Relaxed crystal structures

La4Mo2O11 (P42/n), relaxed in r2SCAN+U:
{"group": "P4_2/n", "origin": 2, "cell": {"a": 13.015, "c": 5.669}, "sites": [["La", "8g", 0.1124, 0.6979, 0.0777], ["La", "8g", 0.1175, 0.1817, 0.4968], ["Mo", "8g", 0.0239, 0.5901, 0.5767], ["O", "2a", 0.25, 0.25, 0.25], ["O", "2b", 0.25, 0.25, 0.75], ["O", "8g", 0.0006, 0.9146, 0.8113], ["O", "8g", 0.0299, 0.3073, 0.2039], ["O", "8g", 0.0433, 0.3397, 0.6768], ["O", "8g", 0.0474, 0.8748, 0.2829], ["O", "8g", 0.1481, 0.7018, 0.4988]]}

La2O3 (Ia-3), relaxed in r2SCAN+U:
{"group": "Ia-3", "cell": {"a": 11.379}, "sites": [["La", "8b", 0.25, 0.25, 0.25], ["La", "24d", 0.9711, 0, 0.25], ["O", "48e", 0.3893, 0.148, 0.3785]]}
